Relaxed surfaces of NbCuSi (Pnma)

Miller indices refer to the conventional cell with roughly a = 6.3 Å, b = 3.7 Å, c = 7.2 Å. A slab's termination, or an adsorbate's site, needn't be the most stable one. Unless it was free, the lattice is the bulk crystal's, which may come from another functional.

A (210) slab (20 Cu, 20 Nb and 20 Si atoms), relaxed in r2SCAN:
60
Lattice="7.2316 0 0 0 9.6776 0 0 0 25.8255" pbc="T T F"
Si 4.518 0.44 7.346
Si 6.33 5.279 7.346
Nb 5.913 2.701 7.803
Nb 4.935 7.54 7.803
Cu 4.055 4.738 8
Cu 6.793 9.576 8
Cu 3.152 2.184 8.209
Cu 0.464 7.023 8.209
Si 0.909 1.67 8.643
Si 2.706 6.508 8.643
Nb 1.165 4.294 8.706
Nb 2.451 9.133 8.706
Si 4.48 3.263 9.794
Si 6.367 8.102 9.794
Nb 4.818 0.63 10.027
Nb 6.029 5.469 10.027
Cu 6.783 2.704 10.404
Cu 4.064 7.543 10.404
Cu 0.497 0.154 10.633
Cu 3.119 4.993 10.633
Nb 2.408 2.203 11.026
Nb 1.208 7.041 11.026
Si 0.908 4.421 11.268
Si 2.707 9.26 11.268
Si 6.337 1.22 12.176
Si 4.511 6.059 12.176
Nb 4.817 3.444 12.411
Nb 6.031 8.283 12.411
Cu 4.107 0.694 12.778
Cu 6.74 5.532 12.778
Cu 0.491 2.89 13.048
Cu 3.125 7.729 13.048
Nb 1.201 0.14 13.415
Nb 2.415 4.979 13.415
Si 2.721 2.364 13.649
Si 0.895 7.203 13.649
Si 6.323 4.002 14.558
Si 4.524 8.841 14.558
Nb 6.024 1.381 14.8
Nb 4.824 6.22 14.8
Cu 4.113 3.43 15.192
Cu 6.735 8.269 15.192
Cu 3.167 0.88 15.422
Cu 0.449 5.719 15.422
Nb 1.202 2.954 15.798
Nb 2.414 7.793 15.798
Si 0.865 0.321 16.031
Si 2.751 5.159 16.031
Nb 6.067 4.128 17.119
Nb 4.78 8.967 17.119
Si 4.525 1.915 17.182
Si 6.322 6.753 17.182
Cu 6.768 1.4 17.617
Cu 4.08 6.239 17.617
Cu 3.177 3.685 17.825
Cu 0.439 8.524 17.825
Nb 2.297 0.883 18.022
Nb 1.319 5.721 18.022
Si 0.902 3.144 18.48
Si 2.714 7.983 18.48

A (112) slab (20 Cu, 20 Nb and 20 Si atoms), relaxed in r2SCAN:
60
Lattice="7.2732 0 0 3.7358 9.6272 0 0 0 25.5887" pbc="T T F"
Si 6.439 7.167 7.438
Si 2.019 4.813 7.463
Cu 7.825 9.018 7.528
Cu 1.397 2.559 7.853
Nb 4.032 6.436 7.967
Nb 5.999 1.657 8.066
Cu 4.098 3.698 8.075
Si 3.413 1.482 8.31
Nb 6.75 4.579 8.287
Si 9.997 8.695 8.336
Nb 5.197 9.34 8.397
Cu 8.568 6.776 8.561
Cu 6.088 7.047 9.798
Si 7.522 2.647 9.875
Si 4.767 5.078 9.949
Nb 2.209 4.46 10.138
Nb 7.927 9.205 10.217
Cu 6.875 0.416 10.328
Cu 2.305 1.638 10.471
Nb 4.943 2.488 10.512
Nb 3.358 7.261 10.618
Si 8.1 6.592 10.9
Si 5.397 9.02 10.948
Cu 6.815 4.625 11.054
Cu 4.188 4.993 12.192
Si 5.615 0.59 12.257
Si 2.904 3.043 12.279
Nb 7.658 2.345 12.535
Nb 6.065 7.098 12.645
Cu 8.765 7.994 12.7
Nb 3.076 0.431 12.944
Cu 4.112 9.162 12.889
Nb 8.756 5.184 13.054
Si 6.237 4.487 13.31
Si 3.526 6.94 13.332
Cu 4.953 2.537 13.397
Cu 2.326 2.905 14.535
Si 7.48 8.137 14.641
Si 1.041 0.937 14.689
Nb 5.783 0.268 14.97
Nb 4.199 5.042 15.077
Cu 6.836 5.892 15.117
Cu 9.54 7.113 15.261
Nb 4.95 7.952 15.372
Nb 6.932 3.07 15.451
Si 4.374 2.452 15.64
Si 8.892 4.882 15.714
Cu 3.053 0.482 15.79
Cu 0.573 0.754 17.028
Nb 7.679 7.817 17.192
Nb 2.391 2.95 17.301
Si 5.728 6.048 17.279
Si 10.153 8.461 17.253
Cu 5.043 3.832 17.514
Nb 3.142 5.872 17.523
Nb 5.109 1.093 17.622
Cu 7.744 4.971 17.736
Si 7.122 2.717 18.126
Cu 5.052 8.139 18.06
Si 2.702 0.363 18.151

A (101) slab (12 Cu, 12 Nb and 12 Si atoms), relaxed in r2SCAN:
36
Lattice="3.6859 0 0 0 9.5713 0 0 0 28.1849" pbc="T T F"
Cu 0.921 1.956 7.507
Si 2.764 6.855 7.589
Cu 0.921 5.641 8.11
Si 2.764 0.907 8.422
Nb 2.764 3.641 8.559
Nb 0.921 8.491 8.553
Nb 0.921 1.883 10.209
Si 0.921 4.524 10.156
Nb 2.764 6.494 10.169
Cu 2.764 9.326 10.557
Si 0.921 8.053 11.199
Cu 2.764 3.743 11.361
Si 2.764 1.529 12.163
Cu 0.921 5.832 12.164
Cu 0.921 0.25 12.795
Nb 2.764 7.712 13.188
Si 2.764 5.037 13.344
Nb 0.921 3.033 13.377
Nb 2.764 1.075 14.807
Si 0.921 8.642 14.841
Nb 0.921 5.967 14.997
Cu 2.764 3.857 15.39
Si 0.921 2.578 16.022
Cu 2.764 7.847 16.021
Cu 0.921 0.365 16.824
Si 2.764 5.626 16.985
Cu 0.921 4.353 17.628
Nb 2.764 2.224 17.976
Nb 0.921 7.185 18.016
Si 2.764 9.155 18.029
Nb 0.921 0.467 19.626
Nb 2.764 5.188 19.632
Si 0.921 3.2 19.762
Cu 2.764 8.038 20.075
Si 0.921 6.824 20.596
Cu 2.764 2.151 20.678

A (013) slab (24 Cu, 24 Nb and 24 Si atoms), relaxed in r2SCAN:
72
Lattice="6.2701 0 0 0 13.2123 0 0 0 25.8389" pbc="T T F"
Nb 0.154 4.135 7.648
Si 1.422 6.414 7.586
Nb 2.981 10.741 7.648
Si 1.713 13.02 7.586
Cu 2.174 2.099 7.832
Cu 0.961 8.705 7.832
Cu 4.044 0.049 7.93
Cu 5.362 6.655 7.93
Si 4.524 2.402 7.984
Si 4.881 9.008 7.984
Nb 3.229 4.667 8.437
Nb 6.176 11.273 8.437
Nb 0.083 0.979 9.331
Nb 3.052 7.586 9.331
Si 1.386 3.335 9.685
Si 1.749 9.942 9.685
Cu 0.988 5.689 9.835
Cu 2.147 12.295 9.835
Cu 5.283 3.533 10.013
Cu 4.122 10.139 10.013
Si 4.914 5.856 10.061
Si 4.491 12.462 10.061
Nb 3.251 1.628 10.39
Nb 6.154 8.234 10.39
Nb 3.041 4.526 11.418
Nb 0.094 11.132 11.418
Si 1.363 0.291 11.676
Si 1.772 6.897 11.676
Cu 0.97 2.587 11.832
Cu 2.165 9.193 11.832
Cu 5.293 0.479 11.975
Cu 4.112 7.085 11.975
Si 4.894 2.782 12.159
Si 4.512 9.388 12.159
Nb 6.158 5.167 12.403
Nb 3.247 11.773 12.403
Nb 3.023 1.439 13.436
Nb 0.112 8.046 13.436
Si 1.758 3.824 13.68
Si 1.377 10.43 13.68
Cu 2.158 6.127 13.864
Cu 0.977 12.733 13.864
Cu 4.105 4.019 14.007
Cu 5.3 10.625 14.007
Si 4.498 6.315 14.163
Si 4.907 12.921 14.163
Nb 6.176 2.08 14.421
Nb 3.229 8.686 14.421
Nb 0.116 4.978 15.449
Nb 3.019 11.584 15.449
Si 1.779 0.75 15.778
Cu 2.148 3.073 15.826
Si 1.356 7.356 15.778
Cu 0.987 9.68 15.826
Cu 4.123 0.917 16.004
Cu 5.282 7.523 16.004
Si 4.521 3.271 16.154
Si 4.884 9.877 16.154
Nb 3.218 5.627 16.508
Nb 6.187 12.233 16.508
Nb 0.094 1.939 17.402
Nb 3.041 8.545 17.402
Si 1.389 4.204 17.855
Cu 0.908 6.557 17.909
Si 1.746 10.811 17.855
Cu 2.227 13.163 17.909
Cu 5.309 4.507 18.006
Cu 4.096 11.114 18.006
Nb 3.29 2.471 18.191
Nb 6.116 9.077 18.191
Si 4.557 0.192 18.253
Si 4.848 6.799 18.253
